Relaxed surfaces of KGa11O17 (P63/mmc)

Miller indices refer to the conventional cell with roughly a = 5.8 Å, c = 23.5 Å. A slab's termination, or an adsorbate's site, needn't be the most stable one. Unless it was free, the lattice is the bulk crystal's, which may come from another functional.

A (11-23) slab (88 Ga, 8 K and 136 O atoms), relaxed in r2SCAN with the first 95 atoms held:
232
Lattice="10.111 0 0 5.0555 25.0934 0 0 0 27.832" pbc="T T F"
O 9.316 8.359 11.717
O 7.56 0.691 11.846
O 5.055 13.125 11.846
O 2.505 0.663 11.92
O 10.065 13.224 11.883
Ga 6.741 21.5 11.85
Ga 3.37 5.129 11.983
Ga 11.796 13.853 12.117
Ga 10.111 22.038 12.05
O 5.101 5.759 12.218
O 12.662 18.319 12.181
O 10.111 5.858 12.255
O 7.606 18.291 12.255
Ga 13.481 22.576 12.251
O 5.851 10.623 12.384
Ga 8.418 6.635 12.544
O 10.906 10.566 12.538
Ga 4.209 19.184 12.538
O 11.701 23.141 12.461
O 6.741 23.268 12.509
Ga 9.264 19.18 12.551
K 8.426 15.51 12.734
O 11.796 15.51 12.734
Ga 4.209 11.835 12.931
Ga 9.264 11.84 12.918
O 10.906 20.454 12.93
Ga 8.418 24.384 12.924
O 6.741 7.752 12.96
O 1.59 7.879 13.007
O 5.851 20.397 13.084
O 5.055 0.069 13.214
Ga 3.37 8.444 13.218
O 7.606 12.728 13.213
O 0.046 0.168 13.251
O 12.662 12.701 13.288
Ga 10.111 8.982 13.418
Ga 11.796 17.166 13.351
Ga 8.426 0.797 13.485
O 7.56 5.263 13.548
O 2.505 5.235 13.623
Ga 6.741 9.52 13.618
O 10.065 17.796 13.586
O 5.055 17.895 13.622
O 8.521 10.085 13.829
O 9.316 22.661 13.752
Ga 5.902 6.128 13.905
Ga 10.958 6.124 13.918
O 3.37 10.212 13.876
Ga 6.749 18.673 13.912
O 14.371 22.603 13.906
K 1.685 2.454 14.102
O 8.426 2.454 14.102
O 9.316 7.398 14.298
Ga 11.804 11.328 14.292
O 8.426 19.789 14.328
Ga 5.902 23.878 14.285
Ga 10.958 23.873 14.298
O 13.576 19.916 14.375
O 4.26 7.341 14.452
O 10.111 12.106 14.581
O 5.01 12.205 14.618
Ga 11.796 20.482 14.585
O 7.56 24.766 14.581
Ga 8.426 4.11 14.719
O 12.616 24.738 14.655
Ga 5.055 21.019 14.786
Ga 6.741 12.835 14.853
O 7.606 17.301 14.916
O 10.157 4.74 14.953
O 5.055 4.839 14.99
O 12.662 17.273 14.99
Ga 8.426 21.557 14.986
O 10.906 9.605 15.12
O 6.646 22.123 15.197
O 11.796 22.25 15.244
Ga 3.362 5.617 15.28
O 5.851 9.547 15.274
Ga 4.209 18.161 15.286
Ga 9.264 18.166 15.273
K 3.37 14.491 15.47
O 6.741 14.491 15.47
O 1.685 6.733 15.695
O 6.646 6.86 15.743
Ga 4.209 10.822 15.653
Ga 9.264 10.817 15.666
O 5.851 19.435 15.665
Ga 13.473 23.366 15.66
O 10.906 19.378 15.82
O 2.551 11.71 15.949
O 5.055 24.143 15.949
Ga 8.426 7.426 15.953
O 7.606 11.682 16.023
O 10.157 24.243 15.986
Ga 6.741 16.148 16.086
Ga 5.055 7.963 16.153
O 10.096 2.42 7.893
O 5.342 20.052 7.948
O 2.116 7.529 7.985
O 9.609 24.352 8.218
Ga 8.438 2.765 8.314
K 1.857 4.426 8.494
O 7.846 4.397 8.639
O 14.606 24.719 8.602
Ga 10.688 8.201 8.664
Ga 6.818 20.627 8.721
O 7.321 1.425 8.846
O 9.101 9 8.759
O 8.4 21.664 8.828
Ga 5.725 0.417 8.904
Ga 0.785 1.035 8.879
O 13.729 21.953 8.93
O 2.444 1.772 9.078
O 4.951 14.348 9.196
O 4.859 6.837 9.424
O 7.742 19.191 9.434
O 12.643 19.322 9.414
Ga 4.19 20.002 9.381
Ga 5.072 23.121 9.427
Ga 8.506 23.512 9.419
Ga 8.487 5.802 9.51
O 10.128 6.484 9.476
Ga 3.173 7.373 9.491
Ga 12.112 22.402 9.467
O 10.726 11.478 9.594
Ga 6.565 14.745 9.729
O 6.753 24.082 9.692
O 11.902 24.186 9.841
O 5.595 11.577 9.872
Ga 9.207 20.274 9.917
K 13.239 16.335 10.026
Ga 8.456 0.26 10.145
Ga 4.161 12.942 10.194
O 7.794 13.473 10.226
O 5.925 21.52 10.187
O 11.731 8.714 10.258
Ga 9.419 12.493 10.266
O 7.088 16.339 10.262
O 10.841 21.409 10.259
O 6.554 8.864 10.368
Ga 8.33 9.342 10.374
O 5.062 1.134 10.477
O 12.647 13.749 10.495
O 10.055 1.2 10.597
Ga 6.765 18.072 10.609
Ga 3.291 1.823 10.682
Ga 5.063 10.002 10.747
O 2.409 6.154 10.759
Ga 11.727 10.562 10.817
O 5.063 18.826 10.76
O 7.476 6.221 10.907
O 10.134 18.963 10.853
Ga 5.753 7.2 11.011
O 3.385 11.02 11.066
O 8.368 11.116 11.145
Ga 11.899 19.625 11.063
O 14.402 23.702 11.094
Ga 10.966 7.165 11.214
O 9.347 23.595 11.168
Ga 6.702 12.206 11.435
O 3.545 3.407 11.485
K 6.399 3.433 11.605
O 4.23 8.426 11.569
O 13.433 20.825 11.644
Ga 5.913 24.929 11.565
Ga 10.964 24.888 11.593
O 8.516 20.932 11.652
Ga 8.443 24.877 16.201
O 2.454 4.28 16.335
Ga 1.721 8.494 16.254
O 10.152 16.794 16.254
O 7.523 4.123 16.387
O 4.991 16.788 16.368
Ga 5.958 5.177 16.622
O 3.482 9.08 16.559
O 8.384 9.164 16.619
O 9.269 21.55 16.64
O 14.459 21.647 16.559
Ga 11.756 17.713 16.709
O 3.363 1.467 16.779
Ga 10.842 5.034 16.752
K 6.988 1.202 16.922
Ga 5.963 22.795 16.919
O 4.262 6.41 17.045
O 13.393 18.874 16.999
Ga 3.587 3.129 17.092
O 9.355 6.361 17.126
Ga 6.839 10.36 17.12
O 8.419 19.007 17.162
Ga 11.036 22.977 17.342
O 12.693 23.695 17.328
O 5.093 11.057 17.353
Ga 6.66 19.534 17.428
Ga 13.19 20.65 17.376
O 7.434 23.853 17.398
O 10.107 11.312 17.463
Ga 10.104 19.94 17.459
Ga 11.861 11.952 17.59
O 5.112 3.79 17.722
O 7.582 16.283 17.716
O 10.018 3.849 17.885
O 5.817 8.6 17.941
O 11.02 8.706 17.923
O 11.582 21.1 17.937
O 12.276 13.671 17.958
O 12.86 16.56 18.009
Ga 9.257 16.967 17.951
Ga 4.366 17.528 17.958
O 6.779 21.4 18.009
Ga 8.301 4.204 18.127
K 8.156 13.615 18.089
Ga 8.376 22.423 18.116
O 6.835 5.862 18.335
Ga 4.177 9.744 18.284
O 10.653 18.345 18.272
Ga 11.68 15.224 18.49
O 1.586 6.081 18.572
Ga 10.209 7.151 18.562
O 5.531 18.713 18.618
Ga 7.157 7.627 18.667
Ga 3.387 6.528 18.786
Ga 9.3 10.145 18.807
O 7.59 10.64 18.797
O 2.737 10.872 18.791
O 9.877 23.055 18.793
O 10.036 15.585 18.954
Ga 5.758 4.559 19.367
O 8.751 7.943 19.384
O 3.352 8.379 19.385
O 7.261 3.567 19.487
Ga 11.914 9.45 19.488
O 4.381 5.53 19.941
O 10.418 9.999 20.246

A (11-23) slab (88 Ga, 8 K and 136 O atoms), relaxed in r2SCAN with the first 95 atoms held:
232
Lattice="10.111 0 0 5.0555 25.0934 0 0 0 27.832" pbc="T T F"
O 9.316 8.359 11.717
O 7.56 0.691 11.846
O 5.055 13.125 11.846
O 2.505 0.663 11.92
O 10.065 13.224 11.883
Ga 6.741 21.5 11.85
Ga 3.37 5.129 11.983
Ga 11.796 13.853 12.117
Ga 10.111 22.038 12.05
O 5.101 5.759 12.218
O 12.662 18.319 12.181
O 10.111 5.858 12.255
O 7.606 18.291 12.255
Ga 13.481 22.576 12.251
O 5.851 10.623 12.384
Ga 8.418 6.635 12.544
O 10.906 10.566 12.538
Ga 4.209 19.184 12.538
O 11.701 23.141 12.461
O 6.741 23.268 12.509
Ga 9.264 19.18 12.551
K 8.426 15.51 12.734
O 11.796 15.51 12.734
Ga 4.209 11.835 12.931
Ga 9.264 11.84 12.918
O 10.906 20.454 12.93
Ga 8.418 24.384 12.924
O 6.741 7.752 12.96
O 1.59 7.879 13.007
O 5.851 20.397 13.084
O 5.055 0.069 13.214
Ga 3.37 8.444 13.218
O 7.606 12.728 13.213
O 0.046 0.168 13.251
O 12.662 12.701 13.288
Ga 10.111 8.982 13.418
Ga 11.796 17.166 13.351
Ga 8.426 0.797 13.485
O 7.56 5.263 13.548
O 2.505 5.235 13.623
Ga 6.741 9.52 13.618
O 10.065 17.796 13.586
O 5.055 17.895 13.622
O 8.521 10.085 13.829
O 9.316 22.661 13.752
Ga 5.902 6.128 13.905
Ga 10.958 6.124 13.918
O 3.37 10.212 13.876
Ga 6.749 18.673 13.912
O 14.371 22.603 13.906
K 1.685 2.454 14.102
O 8.426 2.454 14.102
O 9.316 7.398 14.298
Ga 11.804 11.328 14.292
O 8.426 19.789 14.328
Ga 5.902 23.878 14.285
Ga 10.958 23.873 14.298
O 13.576 19.916 14.375
O 4.26 7.341 14.452
O 10.111 12.106 14.581
O 5.01 12.205 14.618
Ga 11.796 20.482 14.585
O 7.56 24.766 14.581
Ga 8.426 4.11 14.719
O 12.616 24.738 14.655
Ga 5.055 21.019 14.786
Ga 6.741 12.835 14.853
O 7.606 17.301 14.916
O 10.157 4.74 14.953
O 5.055 4.839 14.99
O 12.662 17.273 14.99
Ga 8.426 21.557 14.986
O 10.906 9.605 15.12
O 6.646 22.123 15.197
O 11.796 22.25 15.244
Ga 3.362 5.617 15.28
O 5.851 9.547 15.274
Ga 4.209 18.161 15.286
Ga 9.264 18.166 15.273
K 3.37 14.491 15.47
O 6.741 14.491 15.47
O 1.685 6.733 15.695
O 6.646 6.86 15.743
Ga 4.209 10.822 15.653
Ga 9.264 10.817 15.666
O 5.851 19.435 15.665
Ga 13.473 23.366 15.66
O 10.906 19.378 15.82
O 2.551 11.71 15.949
O 5.055 24.143 15.949
Ga 8.426 7.426 15.953
O 7.606 11.682 16.023
O 10.157 24.243 15.986
Ga 6.741 16.148 16.086
Ga 5.055 7.963 16.153
O 10.015 2.458 7.926
O 7.376 7.349 7.998
O 5.344 20.044 7.951
O 9.609 24.352 8.221
Ga 8.369 2.864 8.366
Ga 5.858 7.995 8.619
O 14.608 24.716 8.599
K 1.671 4.374 8.742
Ga 6.82 20.631 8.717
O 7.66 4.399 8.779
O 8.402 21.661 8.828
Ga 5.727 0.422 8.902
Ga 0.729 1.07 8.865
O 7.319 1.422 8.863
O 4.344 9.082 8.91
O 13.725 21.951 8.931
O 2.409 1.749 9.071
Ga 8.224 6.129 9.121
O 4.966 14.452 9.225
O 10.002 6.389 9.355
O 7.748 19.19 9.425
O 12.661 19.302 9.426
Ga 4.197 20.019 9.393
Ga 5.073 23.122 9.431
Ga 8.505 23.516 9.423
Ga 12.11 22.414 9.468
O 4.928 6.699 9.601
O 10.549 11.306 9.61
Ga 6.607 14.791 9.722
O 6.751 24.046 9.72
O 11.895 24.187 9.845
O 5.62 11.701 9.851
Ga 9.21 20.276 9.916
Ga 3.351 7.754 10.015
K 13.209 16.455 10.012
Ga 8.446 0.273 10.137
O 11.804 8.636 10.249
Ga 4.168 13.052 10.186
O 7.81 13.484 10.215
O 5.908 21.492 10.191
O 6.589 8.93 10.254
Ga 9.43 12.535 10.262
O 7.17 16.358 10.263
O 10.851 21.398 10.259
O 5.048 1.138 10.472
Ga 4.905 10.111 10.469
O 12.612 13.751 10.469
O 10.047 1.197 10.604
Ga 6.776 18.087 10.607
Ga 3.276 1.811 10.667
O 2.472 6.2 10.726
Ga 8.218 9.415 10.783
Ga 11.7 10.443 10.767
O 5.063 18.801 10.761
O 7.526 6.344 10.887
Ga 10.837 7.007 10.861
O 10.136 18.959 10.853
O 3.335 11.024 11.07
Ga 11.898 19.637 11.065
O 14.396 23.696 11.091
Ga 5.857 7.134 11.217
O 8.338 11.17 11.204
O 9.351 23.59 11.167
K 6.49 3.518 11.318
O 3.498 3.441 11.401
Ga 6.67 12.23 11.464
O 4.3 8.408 11.604
O 13.438 20.819 11.644
Ga 5.913 24.925 11.561
Ga 10.962 24.901 11.595
O 8.517 20.926 11.651
Ga 11.813 8.508 16.232
Ga 8.438 24.985 16.21
O 10.15 16.795 16.264
O 7.589 4.162 16.427
O 4.987 16.78 16.367
O 2.537 4.375 16.465
Ga 10.945 5.028 16.542
O 3.33 1.616 16.591
O 3.471 9.097 16.588
O 8.416 9.178 16.607
O 9.257 21.535 16.643
O 14.468 21.642 16.557
K 6.636 1.365 16.714
Ga 11.753 17.73 16.708
Ga 5.833 4.876 16.769
Ga 5.976 22.817 16.915
O 13.391 18.878 17.001
O 9.432 6.35 17.145
O 4.187 6.509 17.114
Ga 6.843 10.367 17.118
O 8.418 18.987 17.181
O 5.099 11.098 17.339
Ga 11.042 23.019 17.349
O 12.707 23.698 17.331
Ga 6.66 19.556 17.429
Ga 13.185 20.669 17.369
O 7.446 23.879 17.388
O 10.155 11.117 17.471
Ga 10.106 19.957 17.46
O 10.088 3.793 17.647
Ga 11.828 11.956 17.574
Ga 3.351 3.059 17.662
O 7.575 16.271 17.715
O 5.079 3.605 17.78
O 5.819 8.635 17.942
O 12.17 13.68 17.931
O 11.58 21.109 17.939
Ga 8.479 4.783 17.978
O 11.355 8.263 18.042
O 12.86 16.552 18.003
Ga 9.235 17.008 17.951
Ga 4.365 17.539 17.953
O 6.785 21.414 18.006
K 8.111 13.657 18.139
Ga 8.384 22.454 18.099
Ga 4.209 9.827 18.308
O 10.659 18.357 18.273
O 6.866 5.76 18.362
Ga 3.027 6.995 18.43
Ga 11.639 15.262 18.477
Ga 7.055 7.512 18.642
O 5.539 18.712 18.617
Ga 9.172 10.064 18.843
O 7.55 10.776 18.783
O 2.717 10.898 18.788
O 9.886 23.059 18.798
Ga 10.074 6.909 18.895
O 10.005 15.619 18.974
O 1.666 6.005 19.084
O 2.37 3.166 19.236
Ga 0.943 4.188 19.232
O 8.659 8.086 19.23
O 3.446 8.486 19.49
Ga 11.904 9.48 19.474
O 9.455 5.209 19.642
O 10.373 9.892 20.218
